Relaxed structures from a DFT study of these cases:
- Nb in place of one Al atom in the top plane of the Al/Ir-terminated IrAl(110) surface
- Nb in place of one Al atom 2.2 Å below the Al/Ir-terminated IrAl(110) surface
- Nb in place of one Al atom 4.4 Å below the Al/Ir-terminated IrAl(110) surface

They can include metastable forms, forms that only their symmetry keeps from distorting, and reference structures, such as a clean host or a free molecule. Many lattices were held, and may come from another functional. Learned potentials proposed many of the starting structures, and made any amorphous part.

A slab (23 Al, 24 Ir and 1 Nb atoms), relaxed in rev-vdW-DF2 with the first 16 atoms held:
48
Lattice="7.3646 0 0 -2.4549 6.9434 0 0 0 24.1" pbc="T T F"
Al 3.682 0 5.5
Ir 6.137 0.868 5.5
Al 1.227 1.736 5.5
Ir 3.682 2.604 5.5
Al -1.227 3.472 5.5
Ir 1.227 4.34 5.5
Al 3.682 5.207 5.5
Ir -1.227 6.075 5.5
Al 0 0 7.626
Ir 2.455 0.868 7.626
Al 4.91 1.736 7.626
Ir 0 2.604 7.626
Al 2.455 3.472 7.626
Ir 4.91 4.34 7.626
Al 0 5.207 7.626
Ir 2.455 6.075 7.626
Al 3.682 0 9.737
Al 1.229 1.738 9.738
Al -1.228 3.472 9.737
Al 3.681 5.205 9.738
Ir 6.141 0.865 9.758
Ir 3.683 2.603 9.751
Ir 1.227 4.34 9.751
Ir -1.232 6.078 9.758
Al 0.001 0 11.904
Ir 2.462 0.88 11.864
Al 4.919 1.73 11.877
Ir 0.009 2.615 11.864
Al 2.455 3.472 11.907
Ir 4.902 4.33 11.864
Al -0.008 5.214 11.877
Ir 2.448 6.065 11.864
Al 3.683 0.001 14.017
Ir 6.125 0.878 13.951
Ir 3.681 2.606 13.997
Al -1.227 3.472 14.017
Ir 1.231 4.339 13.997
Ir -1.213 6.067 13.951
Al 1.214 1.716 14.055
Al 3.698 5.229 14.056
Ir 2.48 0.828 16.05
Ir 2.431 6.117 16.05
Ir -0.046 2.614 16.05
Ir 4.958 4.331 16.05
Al 0.001 0.001 16.263
Nb 2.455 3.472 16.264
Al 4.894 1.748 16.419
Al 0.017 5.197 16.419

A slab (23 Al, 24 Ir and 1 Nb atoms), relaxed in rev-vdW-DF2 with the first 16 atoms held:
48
Lattice="7.3646 0 0 -2.4549 6.9434 0 0 0 24.1" pbc="T T F"
Al 3.682 0 5.5
Ir 6.137 0.868 5.5
Al 1.227 1.736 5.5
Ir 3.682 2.604 5.5
Al -1.227 3.472 5.5
Ir 1.227 4.34 5.5
Al 3.682 5.207 5.5
Ir -1.227 6.075 5.5
Al 0 0 7.626
Ir 2.455 0.868 7.626
Al 4.91 1.736 7.626
Ir 0 2.604 7.626
Al 2.455 3.472 7.626
Ir 4.91 4.34 7.626
Al 0 5.207 7.626
Ir 2.455 6.075 7.626
Al 3.683 0.001 9.744
Al 1.236 1.731 9.731
Al -1.227 3.472 9.737
Al 3.675 5.214 9.731
Ir 6.138 0.871 9.756
Ir 3.685 2.606 9.756
Ir 1.226 4.339 9.756
Ir -1.227 6.074 9.755
Al 0.002 0.003 11.891
Ir 2.456 0.871 11.869
Al 4.911 1.737 11.902
Ir 0.012 2.599 11.853
Al 2.457 3.474 11.891
Ir 4.902 4.349 11.853
Al 0.003 5.211 11.902
Ir 2.458 6.077 11.869
Ir 6.138 0.843 13.975
Ir 3.659 2.596 13.975
Ir 1.257 4.354 13.975
Ir -1.223 6.108 13.975
Al 3.685 0.003 14.076
Al 1.212 1.752 14.078
Al 3.703 5.198 14.078
Nb -1.225 3.475 14.178
Ir 2.439 0.886 16.07
Ir 2.478 6.066 16.07
Ir 0.035 2.587 16.172
Ir 4.882 4.366 16.172
Al 0.004 0.005 16.395
Al 4.895 1.715 16.375
Al 2.459 3.476 16.395
Al 0.021 5.237 16.375

A slab (23 Al, 24 Ir and 1 Nb atoms), relaxed in rev-vdW-DF2 with the first 16 atoms held:
48
Lattice="7.3646 0 0 -2.4549 6.9434 0 0 0 24.1" pbc="T T F"
Al 3.682 0 5.5
Ir 6.137 0.868 5.5
Al 1.227 1.736 5.5
Ir 3.682 2.604 5.5
Al -1.227 3.472 5.5
Ir 1.227 4.34 5.5
Al 3.682 5.207 5.5
Ir -1.227 6.075 5.5
Al 0 0 7.626
Ir 2.455 0.868 7.626
Al 4.91 1.736 7.626
Ir 0 2.604 7.626
Al 2.455 3.472 7.626
Ir 4.91 4.34 7.626
Al 0 5.207 7.626
Ir 2.455 6.075 7.626
Al 3.682 -0.001 9.738
Al 1.235 1.746 9.739
Al -1.228 3.471 9.738
Al 3.675 5.197 9.739
Ir 6.127 0.874 9.753
Ir 3.685 2.601 9.774
Ir 1.224 4.341 9.774
Ir -1.218 6.068 9.753
Ir 2.483 0.876 11.896
Al 4.916 1.731 11.932
Ir -0.001 2.632 11.896
Al 2.455 3.471 11.931
Ir 4.911 4.31 11.895
Al -0.006 5.211 11.932
Ir 2.427 6.066 11.895
Nb -2.455 6.943 11.972
Ir 3.687 2.599 13.993
Ir 1.222 4.342 13.993
Ir 6.116 0.881 14.05
Al 1.24 1.753 14.131
Al -1.227 3.47 14.12
Al 3.669 5.188 14.131
Ir -1.207 6.059 14.05
Al 1.228 6.942 14.12
Ir 2.46 0.861 16.111
Ir -0.006 2.605 16.111
Ir 4.916 4.335 16.111
Ir 2.45 6.079 16.111
Al 4.885 1.752 16.436
Al 2.455 3.47 16.375
Al 0.024 5.189 16.436
Al 4.91 6.942 16.39
